Relaxed surfaces of SrMn2SiAs (I4mm)

Miller indices refer to the conventional cell with roughly a = 4.2 Å, c = 11.0 Å. A slab's termination, or an adsorbate's site, needn't be the most stable one. Unless it was free, the lattice is the bulk crystal's, which may come from another functional.

A (001) slab (4 As, 8 Mn, 4 Si and 4 Sr atoms), relaxed in r2SCAN with the first 6 atoms held:
20
Lattice="5.9212 0 0 0 5.9212 0 0 0 26.8344" pbc="T T F"
As 2.961 0 11.952
As 0 2.961 11.952
Sr 0 0 13.417
Sr 2.961 2.961 13.417
Si 2.961 0 14.926
Si 0 2.961 14.926
Sr 2.961 0 7.897
Si 0 0 9.149
Si 2.961 2.961 9.149
Mn 1.465 1.496 10.479
Mn 4.456 1.496 10.479
Mn 1.465 4.425 10.479
Mn 4.456 4.426 10.479
Mn 1.495 1.466 16.247
Mn 4.426 1.466 16.247
Mn 1.495 4.455 16.247
Mn 4.426 4.455 16.247
As 0 0 17.703
As 2.961 2.961 17.703
Sr 0 2.961 18.794

A (001) slab (2 As, 4 Mn, 2 Si and 2 Sr atoms), relaxed in r2SCAN with the first 5 atoms held:
10
Lattice="4.1869 0 0 0 4.1869 0 0 0 25.3697" pbc="T T F"
Mn 2.093 0 10.51
Mn 0 2.093 10.51
As 2.093 2.093 11.952
Sr 0 0 13.417
Si 2.093 2.093 14.926
Sr 2.093 2.093 7.907
Si 0 0 9.082
Mn 2.093 0 16.19
Mn 0 2.093 16.19
As 0 0 17.405

A (103) slab (8 As, 16 Mn, 8 Si and 8 Sr atoms), relaxed in r2SCAN with the first 20 atoms held:
40
Lattice="4.1869 0 0 0 16.9858 0 0 0 25.2648" pbc="T T F"
Mn 0 7.291 10.519
Mn 2.093 15.784 10.519
Si 0 4.867 10.966
Si 2.093 13.36 10.966
Sr 2.093 2.303 11.259
Sr 0 10.796 11.259
As 2.093 8.262 11.585
As 0 16.755 11.585
Mn 2.093 5.743 11.928
Mn 0 14.236 11.928
Mn 0 4.195 13.337
Mn 2.093 12.687 13.337
Si 0 1.771 13.784
Si 2.093 10.264 13.784
Sr 0 7.7 14.078
Sr 2.093 16.193 14.078
As 2.093 5.166 14.404
As 0 13.658 14.404
Mn 2.093 2.647 14.746
Mn 0 11.139 14.746
Mn 2.093 1.761 7.903
Mn 0 10.254 7.903
Si 0 7.841 8.111
Si 2.093 16.334 8.111
Sr 2.093 5.422 8.459
Sr 0 13.915 8.459
As 0 2.906 8.71
As 2.093 11.399 8.71
Mn 0 0.316 9.064
Mn 2.093 8.809 9.064
Mn 0 1.103 16.198
Mn 2.093 9.596 16.198
Si 2.093 7.112 16.671
Si 0 15.605 16.671
Sr 0 4.561 16.866
Sr 2.093 13.054 16.866
As 2.093 2.16 17.224
As 0 10.653 17.224
Mn 0 8.174 17.367
Mn 2.093 16.667 17.367

A (105) slab (12 As, 24 Mn, 12 Si and 12 Sr atoms, net moment 0.2 μB), relaxed in r2SCAN with the first 26 atoms held:
60
Lattice="4.1869 0 0 0 23.8537 0 0 0 29.1671" pbc="T T F"
Si 0 7.14 12.035
Si 2.093 19.067 12.035
Mn 0 9.601 12.173
Mn 2.093 21.528 12.173
Mn 2.093 7.764 13.177
Mn 0 19.691 13.177
As 2.093 10.292 13.439
As 0 22.219 13.439
Sr 2.093 0.905 13.721
Sr 0 12.832 13.721
Si 0 3.466 14.042
Si 2.093 15.392 14.042
Mn 0 5.926 14.18
Mn 2.093 17.853 14.18
Mn 2.093 4.089 15.184
Mn 0 16.016 15.184
As 2.093 6.618 15.446
As 0 18.545 15.446
Sr 0 9.157 15.728
Sr 2.093 21.084 15.728
Si 2.093 11.718 16.049
Si 0 23.645 16.049
Mn 0 2.252 16.187
Mn 2.093 14.179 16.187
Mn 2.093 0.415 17.191
Mn 0 12.342 17.191
Sr 0 0.204 7.832
Si 2.093 2.479 7.948
Mn 2.093 4.871 8.321
Mn 0 3.213 9.139
As 0 5.795 9.361
Sr 2.093 8.277 9.739
Sr 0 20.305 9.939
Si 2.093 22.707 9.912
Si 0 10.69 9.955
Mn 2.093 1.39 10.205
Mn 0 13.085 10.298
Mn 2.093 11.416 11.104
Mn 0 23.403 11.166
As 2.093 14.017 11.307
As 0 2.097 11.509
Sr 2.093 4.616 11.719
Sr 0 16.457 11.82
As 2.093 2.952 17.416
As 0 14.871 17.515
Sr 0 5.36 17.697
Sr 2.093 17.425 17.66
Si 2.093 7.901 18.033
Si 0 19.958 18.11
Mn 2.093 10.426 18.198
Mn 0 22.405 18.176
Mn 0 8.741 18.991
Mn 2.093 20.529 19.281
As 2.093 22.96 19.274
As 0 11.178 19.448
Sr 2.093 13.528 19.696
Si 0 16.039 19.87
Mn 0 18.58 20.169
Mn 2.093 16.812 20.866
As 2.093 19.189 21.329

A (104) slab (10 As, 20 Mn, 10 Si and 10 Sr atoms, net moment 0.1 μB), relaxed in r2SCAN with the first 15 atoms held:
50
Lattice="4.1869 0 0 0 20.2787 0 0 0 27.2149" pbc="T T F"
Mn 2.093 4.81 12.422
As 2.093 7.352 12.432
Mn 2.093 14.949 12.422
Sr 0 9.907 12.462
Si 2.093 12.487 12.528
Mn 0 3.081 13.602
Mn 0 13.221 13.602
As 0 15.763 13.613
Sr 2.093 18.318 13.642
Si 0 0.619 13.708
Mn 2.093 1.352 14.782
As 2.093 3.895 14.793
Sr 0 6.449 14.823
Mn 2.093 11.492 14.782
Si 2.093 9.029 14.889
Si 2.093 19.301 7.758
Mn 2.093 1.439 7.887
Sr 0 17.015 7.863
As 0 2.466 8.835
Sr 2.093 4.973 8.948
Si 0 7.395 8.93
Mn 0 20.147 8.875
Mn 0 9.811 9.028
As 2.093 10.834 9.942
Mn 2.093 8.231 9.998
Si 2.093 15.866 10.059
Mn 2.093 18.423 10.11
Sr 0 13.316 10.19
Mn 0 6.541 11.249
Mn 0 16.679 11.221
Sr 2.093 1.521 11.288
Si 0 4.07 11.341
As 0 19.272 11.337
Sr 2.093 14.884 15.93
Mn 0 9.724 15.971
As 0 12.3 16.043
Mn 0 19.895 15.985
Si 0 17.428 16.056
As 2.093 0.469 17.13
Sr 0 2.878 17.162
Si 2.093 5.434 17.247
Mn 2.093 7.963 17.163
Mn 2.093 18.205 17.183
Mn 0 6.364 18.114
As 0 8.831 18.34
Sr 2.093 11.208 18.339
Si 0 13.728 18.261
Mn 0 16.315 18.277
Mn 2.093 14.623 19.175
As 2.093 17.041 19.392
